Relaxed crystal structures

KAcS2 (R-3m), relaxed in r2SCAN:
{"group": "R-3m", "cell": {"a": 4.43, "c": 22.077}, "sites": [["K", "3a", 0, 0, 0], ["Ac", "3b", 0, 0, 0.5], ["S", "6c", 0, 0, 0.2387]]}
